Relaxed crystal structures

Cu2Ga2TaSe5 (R-3m), relaxed in r2SCAN+rVV10:
{"group": "R-3m", "cell": {"a": 3.728, "c": 48.282}, "sites": [["Cu", "6c", 0, 0, 0.0576], ["Ga", "6c", 0, 0, 0.2009], ["Ta", "3a", 0, 0, 0], ["Se", "3b", 0, 0, 0.5], ["Se", "6c", 0, 0, 0.1052], ["Se", "6c", 0, 0, 0.3005]]}

Cu2Ga2TaSe5 (P-3m1), relaxed in r2SCAN+rVV10:
{"group": "P-3m1", "cell": {"a": 3.742, "c": 34.453}, "sites": [["Ga", "2c", 0, 0, 0.0353], ["Se", "2d", "1/3", "2/3", 0.0698], ["Cu", "2d", "1/3", "2/3", 0.1381], ["Se", "2d", "2/3", "1/3", 0.1623], ["Ga", "2d", "2/3", "1/3", 0.2291], ["Se", "2c", 0, 0, 0.2631], ["Cu", "2c", 0, 0, 0.3311], ["Se", "2d", "1/3", "2/3", 0.3636], ["Ta", "2c", 0, 0, 0.4117], ["Se", "2d", "1/3", "2/3", 0.4563]]}

Cu2Ga2TaSe5 (Pm), relaxed in r2SCAN+rVV10:
{"group": "Pm", "cell": {"a": 6.867, "b": 21.1, "c": 6.857, "beta": 119.84}, "sites": [["Ta", "1a", 0, 0, 0], ["Ta", "1a", 0.4822, 0, -0.0127], ["Ta", "1a", 0.0127, 0, 0.4941], ["Ta", "1a", 0.506, 0, 0.5179], ["Se", "2c", 0.1801, 0.081, 0.324], ["Se", "2c", 0.6671, 0.0773, 0.3329], ["Se", "2c", 0.1451, 0.0809, 0.8208], ["Se", "2c", 0.6763, 0.0811, 0.855], ["Cu", "2c", 0.475, 0.1441, 0.0025], ["Cu", "2c", -0.0024, 0.1438, 0.473], ["Cu", "2c", 0.5282, 0.1441, 0.5245], ["Se", "2c", 0.3545, 0.2488, 0.0039], ["Se", "2c", -0.008, 0.2487, 0.3523], ["Se", "2c", 0.6513, 0.2488, 0.6418], ["Ga", "2c", -0.0009, 0.2769, 0.0041], ["Ga", "2c", 0.3353, 0.2938, 0.6646], ["Cu", "2c", 0.6609, 0.2989, 0.3269], ["Se", "2c", -0.0027, 0.392, -0.0179], ["Se", "2c", 0.3219, 0.4068, 0.6557], ["Se", "2c", 0.6794, 0.4091, 0.3377], ["Ga", "2c", 0.6752, 0.4419, -0.0041], ["Ga", "2c", 0.3279, 0.4418, 0.3079]]}

Cu2Ga2TaSe5 (P-1), relaxed in r2SCAN+rVV10:
{"group": "P-1", "cell": {"a": 6.82, "b": 6.824, "c": 42.24, "alpha": 91.47, "beta": 88.53, "gamma": 120.14}, "sites": [["Ga", "1a", 0, 0, 0], ["Cu", "2i", 0.1325, 0.4144, -0.0017], ["Cu", "2i", 0.307, 0.8777, 0.017], ["Cu", "2i", 0.4405, 0.2856, 0.0001], ["Se", "2i", 0.4914, 0.254, 0.0574], ["Se", "2i", -0.0057, 0.2588, 0.0548], ["Se", "2i", 0.493, 0.7454, 0.0576], ["Se", "2i", -0.0151, 0.7407, 0.0582], ["Ta", "2i", 0.3233, -0.0771, 0.0971], ["Ta", "2i", 0.8312, -0.0579, 0.0961], ["Ta", "2i", 0.301, 0.408, 0.0966], ["Ta", "2i", 0.8236, 0.4055, 0.0968], ["Se", "2i", 0.4862, 0.2681, 0.1366], ["Se", "2i", -0.0191, 0.2566, 0.1382], ["Se", "2i", 0.4893, 0.7519, 0.1357], ["Se", "2i", -0.0273, 0.7527, 0.1357], ["Cu", "2i", 0.3128, -0.0771, 0.1662], ["Se", "2i", 0.3572, -0.0316, 0.221], ["Se", "2i", 0.0274, 0.3029, 0.2191], ["Se", "2i", 0.6907, 0.6347, 0.2174], ["Ga", "2i", 0.0116, -0.0319, 0.2389], ["Ga", "2i", 0.3586, 0.6291, 0.2392], ["Cu", "2i", 0.7001, 0.3159, 0.2391], ["Se", "2i", 0.0211, -0.0234, 0.2971], ["Se", "2i", 0.3437, 0.6409, 0.2974], ["Se", "2i", 0.6793, 0.3179, 0.296], ["Ga", "2i", 0.6834, -0.01, 0.3092], ["Cu", "2i", 0.0084, 0.6411, 0.3142], ["Cu", "2i", 0.3487, 0.3136, 0.3142], ["Se", "2i", 0.673, -0.0149, 0.3717], ["Se", "2i", 0.0125, 0.6587, 0.3717], ["Se", "2i", 0.3381, 0.3123, 0.3716], ["Cu", "2i", 0.3406, -0.0115, 0.3928], ["Ga", "2i", 0.0102, 0.3287, 0.3914], ["Ga", "2i", 0.6697, 0.6467, 0.3912], ["Se", "2i", 0.3295, -0.0061, 0.4496], ["Se", "2i", -0.0002, 0.321, 0.4498], ["Se", "2i", 0.6738, 0.667, 0.4495], ["Ga", "2i", 0.3324, 0.669, 0.4711], ["Ga", "2i", 0.6591, 0.3244, 0.4712], ["Ga", "1b", 0, 0, 0.5]]}

Cu2Ga2TaSe5 (Cm), relaxed in r2SCAN+rVV10:
{"group": "Cm", "cell": {"a": 13.253, "b": 7.559, "c": 17.051, "beta": 90.66}, "sites": [["Cu", "2a", 0, 0, 0], ["Cu", "2a", 0.0024, 0, 0.2752], ["Cu", "2a", 0.172, 0, 0.4837], ["Cu", "2a", 0.5606, 0, 0.291], ["Cu", "2a", 0.659, 0, 0.927], ["Cu", "2a", 0.6789, 0, 0.4727], ["Cu", "4b", 0.2387, 0.3133, 0.2882], ["Ga", "2a", 0.8341, 0, 0.8091], ["Ga", "2a", 0.8415, 0, 0.6662], ["Ga", "4b", 0.086, 0.2632, 0.8103], ["Ga", "4b", 0.0873, 0.2411, 0.668], ["Ga", "4b", 0.4187, 0.2571, 0.4666], ["Ta", "2a", 0.3329, 0, 0.9823], ["Ta", "2a", 0.4818, 0, 0.1386], ["Ta", "4b", 0.2674, 0.2053, 0.1335], ["Se", "2a", 0.0045, 0, 0.8651], ["Se", "2a", 0.0135, 0, 0.4149], ["Se", "2a", 0.1645, 0, 0.0462], ["Se", "2a", 0.1867, 0, 0.6218], ["Se", "2a", 0.3404, 0, 0.2411], ["Se", "2a", 0.4856, 0, 0.8728], ["Se", "2a", 0.5111, 0, 0.4232], ["Se", "2a", 0.6699, 0, 0.0661], ["Se", "2a", 0.6709, 0, 0.6098], ["Se", "2a", 0.843, 0, 0.211], ["Se", "4b", 0.0871, 0.2413, 0.2141], ["Se", "4b", 0.2509, 0.2444, 0.4216], ["Se", "4b", 0.2557, 0.2414, 0.8736], ["Se", "4b", 0.417, 0.2341, 0.6115], ["Se", "4b", 0.4221, 0.251, 0.0484]]}

Cu2Ga2TaSe5 (P1), relaxed in r2SCAN+rVV10:
{"group": "P1", "cell": {"a": 7.721, "b": 7.68, "c": 33.035, "alpha": 86.7, "beta": 89.79, "gamma": 120.19}, "sites": [["Ga", "1a", 0.679, 0.358, 0.925], ["Cu", "1a", 0.2135, 0.8121, 0.9186], ["Cu", "1a", 0.2112, 0.4504, 0.9188], ["Cu", "1a", 0.5732, 0.8143, 0.9171], ["Se", "1a", 0.0005, 0.0171, 0.9372], ["Se", "1a", 0.5021, 0.5101, 0.9559], ["Se", "1a", 0.5024, 0.0185, 0.9577], ["Se", "1a", -0.0065, 0.5092, 0.9594], ["Ta", "1a", 0.12, 0.8795, -0.0017], ["Ta", "1a", 0.1213, 0.2456, -0.002], ["Ta", "1a", 0.7301, 0.8677, -0.0051], ["Se", "1a", 0.3226, 0.6557, 0.033], ["Se", "1a", 0.8182, 0.1355, 0.0452], ["Se", "1a", 0.8139, 0.6594, 0.045], ["Se", "1a", 0.3345, 0.1591, 0.0441], ["Cu", "1a", 0.6669, 0.3175, 0.0609], ["Ta", "1a", 1.0023, 0.9808, 0.0802], ["Ga", "1a", 0.3318, 0.6513, 0.1069], ["Se", "1a", 0.6374, 0.2735, 0.1315], ["Se", "1a", 0.1324, 0.7976, 0.1349], ["Se", "1a", 0.1393, 0.2807, 0.1336], ["Se", "1a", 0.6744, 0.8032, 0.1359], ["Ta", "1a", 0.796, 0.1465, 0.1833], ["Ta", "1a", 0.7681, 0.537, 0.1842], ["Ta", "1a", 0.3467, 0.1461, 0.1825], ["Se", "1a", 0.9631, 0.9251, 0.2144], ["Se", "1a", 0.4478, 0.4433, 0.224], ["Se", "1a", 0.4599, 0.9266, 0.2206], ["Se", "1a", 0.991, 0.4438, 0.2248], ["Cu", "1a", 0.3016, 0.607, 0.2539], ["Ta", "1a", 0.6292, 0.2649, 0.2512], ["Cu", "1a", 1.0041, 0.8726, 0.2829], ["Se", "1a", 0.7923, 0.0702, 0.309], ["Se", "1a", 0.762, 0.5481, 0.3148], ["Se", "1a", 0.3089, 0.0972, 0.315], ["Se", "1a", 0.2809, 0.5805, 0.3237], ["Cu", "1a", 0.6324, 0.2071, 0.3471], ["Ga", "1a", 0.0992, 0.7428, 0.3478], ["Ga", "1a", 0.0993, 0.2188, 0.3475], ["Ga", "1a", 0.6262, 0.7434, 0.3482], ["Ga", "1a", 0.0909, 0.7132, 0.4217], ["Ga", "1a", 0.0958, 0.2095, 0.4213], ["Ga", "1a", 0.5956, 0.7091, 0.4218], ["Cu", "1a", 0.5963, 0.2063, 0.4198], ["Se", "1a", 0.9211, 0.8655, 0.4562], ["Se", "1a", 0.4269, 0.3603, 0.4498], ["Se", "1a", 0.4231, 0.8727, 0.4526], ["Se", "1a", 0.9128, 0.3623, 0.4521], ["Cu", "1a", 0.9132, 0.8351, 0.5284], ["Cu", "1a", 0.4102, 0.3372, 0.5213], ["Ga", "1a", 0.401, 0.8344, 0.5286], ["Ga", "1a", 0.9124, 0.3441, 0.528], ["Se", "1a", 0.2445, 0.4857, 0.5533], ["Se", "1a", 0.7406, 0.9924, 0.5519], ["Se", "1a", 0.7283, 0.4943, 0.5519], ["Se", "1a", 0.2372, 1.0041, 0.5533], ["Cu", "1a", 0.226, 0.4649, 0.6249], ["Cu", "1a", 0.7271, 0.9694, 0.6237], ["Ga", "1a", 0.7225, 0.4675, 0.626], ["Ga", "1a", 0.2232, 0.9703, 0.6277], ["Se", "1a", 0.558, 0.1212, 0.6523], ["Se", "1a", 0.0555, 0.6192, 0.6514], ["Se", "1a", 0.0471, 0.1275, 0.6527], ["Se", "1a", 0.5513, 0.6293, 0.6507], ["Cu", "1a", 0.5444, 0.1019, 0.724], ["Cu", "1a", 0.0364, 0.5946, 0.7231], ["Ga", "1a", 0.0395, 0.0971, 0.7271], ["Ga", "1a", 0.5424, 0.5962, 0.7248], ["Se", "1a", 0.8714, 0.7479, 0.7521], ["Se", "1a", 0.3738, 0.2513, 0.7523], ["Se", "1a", 0.3658, 0.7574, 0.747], ["Se", "1a", 0.8655, 0.2581, 0.7519], ["Cu", "1a", 0.8627, 0.7257, 0.8243], ["Cu", "1a", 0.3573, 0.2226, 0.8246], ["Ga", "1a", 0.3507, 0.7324, 0.8202], ["Ga", "1a", 0.8557, 0.2271, 0.8262], ["Se", "1a", 0.1937, 0.3876, 0.8495], ["Se", "1a", 0.6804, 0.8738, 0.8485], ["Se", "1a", 0.6817, 0.3867, 0.8517], ["Se", "1a", 0.1863, 0.8836, 0.8495]]}

Cu2Ga2TaSe5 (P-1), relaxed in r2SCAN+rVV10:
{"group": "P-1", "cell": {"a": 6.798, "b": 6.793, "c": 43.242, "alpha": 88.07, "beta": 88.04, "gamma": 119.9}, "sites": [["Ga", "1a", 0, 0, 0], ["Se", "2i", 0.1477, 0.3153, 0.0482], ["Se", "2i", 0.6472, 0.3138, 0.0448], ["Se", "2i", 0.1475, 0.8113, 0.0482], ["Se", "2i", 0.6443, 0.8115, 0.0482], ["Ta", "2i", -0.0365, -0.0367, 0.087], ["Ta", "2i", 0.4734, -0.0174, 0.086], ["Ta", "2i", -0.0574, 0.4526, 0.086], ["Ta", "2i", 0.4732, 0.4534, 0.086], ["Se", "2i", 0.1188, 0.2914, 0.1247], ["Se", "2i", 0.6117, 0.2782, 0.1266], ["Se", "2i", 0.1185, 0.7739, 0.1246], ["Se", "2i", 0.6046, 0.7753, 0.1248], ["Cu", "2i", -0.0648, -0.0666, 0.1546], ["Se", "2i", -0.0367, -0.0467, 0.2081], ["Se", "2i", 0.2989, 0.6226, 0.204], ["Se", "2i", 0.6363, 0.2901, 0.2056], ["Ga", "2i", 0.611, -0.0568, 0.2257], ["Ga", "2i", -0.04, 0.6039, 0.226], ["Cu", "2i", 0.3015, 0.2912, 0.2252], ["Se", "2i", 0.6021, -0.0814, 0.2824], ["Se", "2i", -0.0739, 0.5825, 0.2827], ["Se", "2i", 0.2617, 0.2604, 0.2807], ["Ga", "2i", 0.2599, -0.075, 0.296], ["Cu", "2i", -0.0743, 0.2451, 0.2995], ["Cu", "2i", 0.5832, 0.5719, 0.2992], ["Se", "2i", 0.2281, -0.1105, 0.3553], ["Se", "2i", -0.1023, 0.2113, 0.3554], ["Se", "2i", 0.5707, 0.5584, 0.3551], ["Cu", "2i", -0.1162, -0.1267, 0.3779], ["Ga", "2i", 0.2227, 0.5413, 0.3743], ["Ga", "2i", 0.5651, 0.2189, 0.3756], ["Se", "2i", -0.13, -0.1552, 0.4329], ["Se", "2i", 0.1961, 0.5061, 0.4303], ["Se", "2i", 0.5084, 0.1721, 0.4317], ["Ga", "2i", 0.5241, -0.1658, 0.4542], ["Ga", "2i", -0.1564, 0.4915, 0.4545], ["Cu", "2i", 0.1389, 0.4276, 0.492], ["Cu", "2i", 0.2901, 0.8542, 0.5021], ["Cu", "2i", 0.4302, 0.2921, 0.4952], ["Ga", "1b", 0, 0, 0.5]]}

Cu2Ga2TaSe5 (P1), relaxed in r2SCAN+rVV10:
{"group": "P1", "cell": {"a": 6.809, "b": 6.805, "c": 42.636, "alpha": 89.11, "beta": 88.54, "gamma": 119.91}, "sites": [["Cu", "1a", -0.008, -0.008, 0.021], ["Cu", "1a", 0.6658, 0.3304, 0.9959], ["Se", "1a", 0.1558, 0.328, 0.0508], ["Se", "1a", 0.6505, 0.3173, 0.0494], ["Se", "1a", 0.1552, 0.8125, 0.0508], ["Se", "1a", 0.6406, 0.8124, 0.0508], ["Ta", "1a", -0.0269, -0.0243, 0.0899], ["Ta", "1a", 0.4814, -0.0097, 0.09], ["Ta", "1a", -0.044, 0.4662, 0.09], ["Ta", "1a", 0.4809, 0.4676, 0.0901], ["Se", "1a", 0.1338, 0.3096, 0.1288], ["Se", "1a", 0.6277, 0.2979, 0.1306], ["Se", "1a", 0.1332, 0.7941, 0.1288], ["Se", "1a", 0.6211, 0.795, 0.1289], ["Cu", "1a", -0.0449, -0.0412, 0.159], ["Se", "1a", -0.0094, -0.0108, 0.213], ["Se", "1a", 0.3253, 0.6572, 0.2087], ["Se", "1a", 0.6629, 0.3253, 0.2103], ["Ga", "1a", 0.6403, -0.0178, 0.2306], ["Ga", "1a", -0.0103, 0.6429, 0.231], ["Cu", "1a", 0.3319, 0.3306, 0.2303], ["Se", "1a", 0.6401, -0.0317, 0.288], ["Se", "1a", -0.0361, 0.6319, 0.2883], ["Se", "1a", 0.3008, 0.3099, 0.2864], ["Ga", "1a", 0.2995, -0.0236, 0.3017], ["Cu", "1a", -0.0332, 0.2981, 0.3051], ["Cu", "1a", 0.6244, 0.6255, 0.3052], ["Se", "1a", 0.2766, -0.048, 0.3619], ["Se", "1a", -0.0509, 0.276, 0.3617], ["Se", "1a", 0.6219, 0.6251, 0.3619], ["Cu", "1a", -0.0608, -0.0551, 0.3852], ["Ga", "1a", 0.2751, 0.6082, 0.3814], ["Ga", "1a", 0.6187, 0.2868, 0.3815], ["Se", "1a", -0.0875, -0.0837, 0.4415], ["Se", "1a", 0.2461, 0.5751, 0.4381], ["Se", "1a", 0.5592, 0.2533, 0.4376], ["Ga", "1a", 0.5639, -0.0824, 0.4606], ["Ga", "1a", -0.1, 0.5661, 0.4624], ["Cu", "1a", 0.1111, 0.4724, 0.5049], ["Cu", "1a", 0.2667, 0.9014, 0.509], ["Cu", "1a", 0.3917, 0.3313, 0.5125], ["Ga", "1a", -0.0205, 0.0409, 0.5053], ["Cu", "1a", 0.8245, 0.6145, 0.5164], ["Cu", "1a", 0.689, 0.1957, 0.5056], ["Cu", "1a", 0.5509, 0.7653, 0.5131], ["Ga", "1a", 0.5794, 0.2668, 0.5577], ["Ga", "1a", 0.2698, 0.578, 0.5569], ["Se", "1a", 0.2411, 0.2431, 0.5828], ["Se", "1a", 0.9328, 0.6002, 0.5801], ["Se", "1a", 0.606, 0.933, 0.5797], ["Cu", "1a", 0.2543, 0.2574, 0.6377], ["Ga", "1a", 0.912, 0.5923, 0.6361], ["Ga", "1a", 0.5638, 0.9061, 0.6356], ["Se", "1a", 0.9067, 0.2439, 0.6577], ["Se", "1a", 0.2378, 0.9161, 0.6583], ["Se", "1a", 0.5721, 0.5791, 0.6585], ["Ga", "1a", 0.8841, 0.231, 0.7153], ["Cu", "1a", 0.2227, 0.8946, 0.714], ["Cu", "1a", 0.5608, 0.5699, 0.7144], ["Se", "1a", 0.5422, 0.227, 0.7322], ["Se", "1a", 0.2218, 0.5628, 0.732], ["Se", "1a", 0.8875, 0.8924, 0.7323], ["Ga", "1a", 0.5373, 0.2147, 0.7887], ["Ga", "1a", 0.1995, 0.5438, 0.7883], ["Ga", "1a", 0.8698, 0.8847, 0.7887], ["Se", "1a", 0.1986, 0.2102, 0.8119], ["Se", "1a", 0.8619, 0.5442, 0.8114], ["Se", "1a", 0.526, 0.8717, 0.8113], ["Se", "1a", 0.0231, 0.0215, 0.8902], ["Se", "1a", 0.5313, 0.0286, 0.8899], ["Se", "1a", 0.0251, 0.5183, 0.8898], ["Se", "1a", 0.5283, 0.5219, 0.8872], ["Ta", "1a", 0.1998, 0.3556, 0.9282], ["Ta", "1a", 0.6762, 0.355, 0.929], ["Ta", "1a", 0.1838, 0.8459, 0.9281], ["Ta", "1a", 0.6719, 0.8296, 0.9282], ["Se", "1a", 0.0033, 0.0053, 0.9666], ["Se", "1a", 0.5014, -0.0052, 0.9675], ["Se", "1a", 0.0157, 0.508, 0.9675], ["Se", "1a", 0.4963, 0.5113, 0.9702]]}

CuTa2Se4 (F-43m), relaxed in r2SCAN+rVV10:
{"group": "F-43m", "cell": {"a": 10.537}, "sites": [["Cu", "4a", 0, 0, 0], ["Cu", "4c", 0.25, 0.25, 0.25], ["Ta", "16e", 0.6092, 0.6092, 0.6092], ["Se", "16e", 0.3724, 0.3724, 0.3724], ["Se", "16e", 0.8673, 0.8673, 0.8673]]}

Cu2Ga2TaSe5 (C2/m), relaxed in r2SCAN+rVV10:
{"group": "C2/m", "cell": {"a": 70.134, "b": 3.743, "c": 6.358, "beta": 92.17}, "sites": [["Cu", "4i", 0.0168, 0, 0.1125], ["Cu", "4i", 0.0862, 0, 0.6716], ["Cu", "4i", 0.1104, 0, 0.0882], ["Cu", "4i", 0.3171, 0, 0.4367], ["Ga", "4i", 0.2326, 0, 0.7526], ["Ga", "4i", 0.2673, 0, 0.7656], ["Ga", "4i", 0.4352, 0, 0.847], ["Ga", "4i", 0.4652, 0, 0.3547], ["Ta", "4i", 0.1479, 0, 0.0035], ["Ta", "4i", 0.3547, 0, 0.3623], ["Se", "4i", 0.0157, 0, 0.7429], ["Se", "4i", 0.0829, 0, 0.2876], ["Se", "4i", 0.1202, 0, 0.7113], ["Se", "4i", 0.1654, 0, 0.4118], ["Se", "4i", 0.2151, 0, 0.0742], ["Se", "4i", 0.2835, 0, 0.4298], ["Se", "4i", 0.3273, 0, 0.0684], ["Se", "4i", 0.3708, 0, 0.7731], ["Se", "4i", 0.4325, 0, 0.2221], ["Se", "4i", 0.4672, 0, 0.7352]]}
